Relaxed structures: Pnma SrSnO3(010) on Pa-3 RuS2(100)

1 cell of SrSnO3(010) on 1 of RuS2(100), with [001] along [010]; the film is strained by −1.8% and −1.8% in the plane and +1.5% along its normal. The learned potential PET-MAD placed the film on the substrate, for up to three pairs of terminations. DFT then relaxed up to 6 Å on each side of the interface, with the rest of the substrate held and the rest of the film rigid, and the same atoms of each slab alone.

The interface (30 O, 16 Ru, 32 S, 10 Sn and 10 Sr atoms), relaxed in r2SCAN+rVV10:
98
Lattice="5.6178 0 0 0 5.6178 0 0 0 56" pbc="T T F"
S 4.988 0.564 7.251
S 3.441 3.375 7.255
Ru 5.586 2.696 7.952
Ru 2.845 5.503 7.954
S 2.179 2.099 8.458
S 0.631 4.908 8.459
S 4.995 2.156 10.022
S 3.435 4.965 10.026
Ru 2.824 2.804 10.666
Ru 5.607 5.613 10.665
S 2.17 0.631 11.307
S 0.641 3.44 11.305
S 4.989 0.629 12.849
S 3.438 3.438 12.849
Ru 2.809 0 13.478
Ru 0 2.809 13.478
S 2.18 2.18 14.107
S 0.629 4.989 14.107
S 4.989 2.18 15.658
S 3.438 4.989 15.658
Ru 0 0 16.287
Ru 2.809 2.809 16.287
S 2.18 0.629 16.916
S 0.629 3.438 16.916
S 4.989 0.629 18.467
S 3.438 3.438 18.467
Ru 2.809 0 19.096
Ru 0 2.809 19.096
S 2.18 2.18 19.724
S 0.629 4.989 19.724
S 4.989 2.18 21.276
S 3.438 4.989 21.276
Ru 0 0 21.905
Ru 2.809 2.809 21.905
S 2.18 0.629 22.533
S 0.629 3.438 22.533
S 4.983 0.628 24.072
S 3.445 3.437 24.072
Ru 0.001 2.796 24.708
Ru 2.811 5.605 24.708
S 2.19 2.183 25.348
S 0.621 4.992 25.349
S 4.987 2.092 26.901
S 3.442 4.9 26.9
Ru 2.837 2.708 27.469
Ru 5.592 5.517 27.47
S 2.117 0.601 27.98
S 0.696 3.411 27.979
O 3.803 2.486 29.798
O 4.637 5.295 29.794
Sn 2.868 0.677 30.359
Sn 5.573 3.485 30.359
O 1.224 1.935 30.755
O 1.598 4.744 30.755
Sr 0.107 0.508 32.359
O 3.279 0.768 32.354
Sr 2.717 3.317 32.357
O 5.163 3.575 32.355
O 1.217 1.898 34.112
O 1.608 4.707 34.107
Sn 2.831 0.686 34.404
Sn 5.613 3.496 34.405
O 4.018 2.293 34.713
O 4.427 5.103 34.707
O 2.468 0.617 36.445
Sr 5.587 0.84 36.445
O 0.362 3.445 36.446
Sr 2.853 3.654 36.445
O 4 2.31 38.215
O 4.442 5.118 38.225
Sn 2.817 0.687 38.497
Sn 0.009 3.495 38.496
O 1.191 1.87 38.766
O 1.633 4.683 38.779
Sr 0.046 0.531 40.548
O 3.167 0.757 40.547
Sr 2.786 3.338 40.546
O 5.274 3.543 40.546
O 1.191 1.87 42.327
O 1.632 4.684 42.315
Sn 2.817 0.686 42.597
Sn 0.009 3.495 42.598
O 4.002 2.308 42.88
O 4.442 5.118 42.867
O 2.49 0.62 44.647
Sr 5.601 0.846 44.626
O 0.336 3.438 44.648
Sr 2.843 3.656 44.628
O 3.939 2.37 46.46
O 4.503 5.178 46.462
Sn 2.807 0.682 46.706
Sn 0.017 3.491 46.706
O 1.118 1.797 46.886
O 1.705 4.606 46.893
Sr 5.557 0.528 48.605
Sr 2.887 3.337 48.606
O 3.054 0.759 48.748
O 5.387 3.563 48.748

The strained slab of Pnma SrSnO3(010) alone (30 O, 10 Sn and 10 Sr atoms), relaxed in r2SCAN+rVV10:
50
Lattice="5.6178 0 0 0 5.6178 0 0 0 32" pbc="T T F"
O 3.959 2.345 6.661
O 4.497 5.151 6.67
Sn 2.875 0.671 6.946
Sn 5.583 3.478 6.946
O 1.263 1.933 7.136
O 1.577 4.742 7.137
Sr 0.063 0.549 8.9
Sr 2.779 3.36 8.898
O 3.155 0.736 8.959
O 5.302 3.536 8.959
O 1.185 1.861 10.726
O 1.653 4.672 10.717
Sn 2.821 0.692 11.003
Sn 0.019 3.5 11.003
O 3.998 2.325 11.266
O 4.46 5.134 11.258
O 2.474 0.622 13.042
Sr 5.593 0.844 13.042
O 0.368 3.449 13.043
Sr 2.859 3.659 13.042
O 4.006 2.314 14.812
O 4.449 5.123 14.822
Sn 2.823 0.691 15.094
Sn 0.015 3.499 15.093
O 1.197 1.875 15.363
O 1.639 4.688 15.376
Sr 0.052 0.536 17.145
O 3.173 0.761 17.144
Sr 2.792 3.342 17.143
O 5.28 3.547 17.143
O 1.197 1.874 18.924
O 1.638 4.688 18.912
Sn 2.823 0.691 19.194
Sn 0.015 3.5 19.195
O 4.008 2.313 19.477
O 4.448 5.122 19.464
O 2.496 0.625 21.244
Sr 5.607 0.851 21.223
O 0.342 3.443 21.244
Sr 2.849 3.661 21.225
O 3.945 2.375 23.057
O 4.509 5.183 23.059
Sn 2.813 0.686 23.303
Sn 0.023 3.495 23.303
O 1.124 1.801 23.483
O 1.711 4.611 23.49
Sr 5.563 0.533 25.201
Sr 2.893 3.342 25.203
O 3.06 0.764 25.345
O 5.393 3.568 25.345

The interface (30 O, 16 Ru, 32 S, 10 Sn and 10 Sr atoms), relaxed in r2SCAN+rVV10:
98
Lattice="5.6178 0 0 0 5.6178 0 0 0 56" pbc="T T F"
S 4.988 0.564 7.09
S 3.441 3.375 7.095
Ru 5.586 2.696 7.792
Ru 2.845 5.503 7.794
S 2.179 2.099 8.297
S 0.631 4.908 8.299
S 4.995 2.156 9.862
S 3.435 4.965 9.865
Ru 2.824 2.804 10.505
Ru 5.607 5.613 10.505
S 2.17 0.631 11.146
S 0.641 3.44 11.145
S 4.989 0.629 12.688
S 3.438 3.438 12.688
Ru 2.809 0 13.317
Ru 0 2.809 13.317
S 2.18 2.18 13.946
S 0.629 4.989 13.946
S 4.989 2.18 15.497
S 3.438 4.989 15.497
Ru 0 0 16.126
Ru 2.809 2.809 16.126
S 2.18 0.629 16.755
S 0.629 3.438 16.755
S 4.989 0.629 18.306
S 3.438 3.438 18.306
Ru 2.809 0 18.935
Ru 0 2.809 18.935
S 2.18 2.18 19.564
S 0.629 4.989 19.564
S 4.989 2.18 21.115
S 3.438 4.989 21.115
Ru 0 0 21.744
Ru 2.809 2.809 21.744
S 2.18 0.629 22.373
S 0.629 3.438 22.373
S 4.979 0.627 23.912
S 3.446 3.437 23.912
Ru 5.614 2.796 24.547
Ru 2.81 5.606 24.547
S 2.187 2.174 25.193
S 0.62 4.982 25.193
S 4.983 2.096 26.749
S 3.44 4.905 26.749
Ru 2.78 2.696 27.299
Ru 0.025 5.505 27.299
S 2.141 0.593 27.868
S 0.664 3.401 27.869
O 3.085 2.56 30.166
O 5.32 5.368 30.165
Sr 5.535 2.231 30.372
Sr 2.869 5.039 30.374
O 1.646 0.777 32.029
O 1.139 3.586 32.032
Sn 2.79 2.428 32.226
Sn 5.614 5.238 32.225
O 4.426 1.252 32.515
O 3.978 4.061 32.517
O 2.463 2.377 34.288
Sr 5.578 2.59 34.303
O 0.323 5.193 34.288
Sr 2.824 5.4 34.302
O 4.422 1.25 36.062
O 3.98 4.059 36.052
Sn 2.797 2.436 36.334
Sn 5.606 5.244 36.333
O 1.613 0.815 36.616
O 1.171 3.619 36.603
Sr 0.025 2.281 38.385
O 3.146 2.506 38.385
Sr 2.765 5.087 38.383
O 5.253 5.292 38.384
O 1.611 0.816 40.153
O 1.171 3.619 40.164
Sn 2.797 2.436 40.434
Sn 5.607 5.245 40.435
O 4.422 1.249 40.705
O 3.982 4.058 40.717
O 2.447 2.366 42.485
Sr 5.567 2.589 42.485
O 0.342 5.194 42.486
Sr 2.833 5.404 42.486
O 4.422 1.25 44.265
O 3.98 4.059 44.255
Sn 2.793 2.435 44.527
Sn 5.608 5.244 44.526
O 1.624 0.797 44.812
O 1.158 3.605 44.8
Sr 0.034 2.292 46.629
O 3.131 2.489 46.57
Sr 2.753 5.101 46.629
O 5.27 5.283 46.567
O 1.558 0.861 48.386
O 1.222 3.667 48.393
Sn 2.844 2.418 48.591
Sn 5.556 5.225 48.589
O 4.48 1.29 48.86
O 3.919 4.102 48.869

The strained slab of Pnma SrSnO3(010) alone (30 O, 10 Sn and 10 Sr atoms), relaxed in r2SCAN+rVV10:
50
Lattice="5.6178 0 0 0 5.6178 0 0 0 32" pbc="T T F"
O 3.03 2.495 6.657
O 5.363 5.3 6.657
Sr 5.536 2.267 6.8
Sr 2.864 5.077 6.798
O 1.682 0.725 8.515
O 1.093 3.534 8.52
Sn 2.784 2.42 8.699
Sn 5.611 5.229 8.699
O 4.479 1.299 8.941
O 3.914 4.109 8.943
O 2.467 2.361 10.758
Sr 5.577 2.584 10.779
O 0.309 5.179 10.758
Sr 2.817 5.396 10.777
O 4.417 1.24 12.536
O 3.975 4.049 12.526
Sn 2.792 2.426 12.808
Sn 5.601 5.234 12.807
O 1.608 0.805 13.091
O 1.165 3.609 13.077
Sr 0.02 2.271 14.859
O 3.141 2.496 14.859
Sr 2.76 5.077 14.858
O 5.248 5.282 14.858
O 1.606 0.805 16.627
O 1.165 3.609 16.639
Sn 2.792 2.426 16.909
Sn 5.602 5.235 16.91
O 4.417 1.239 17.179
O 3.977 4.048 17.191
O 2.442 2.356 18.959
Sr 5.562 2.579 18.959
O 0.337 5.184 18.96
Sr 2.828 5.394 18.96
O 4.417 1.24 20.739
O 3.975 4.049 20.73
Sn 2.788 2.425 21.001
Sn 5.603 5.234 21.001
O 1.619 0.787 21.286
O 1.153 3.595 21.274
O 3.126 2.479 23.044
O 5.265 5.273 23.042
Sr 0.029 2.282 23.103
Sr 2.748 5.09 23.104
O 1.553 0.851 24.861
O 1.217 3.657 24.867
Sn 2.839 2.408 25.065
Sn 5.551 5.215 25.063
O 4.475 1.28 25.334
O 3.913 4.092 25.343
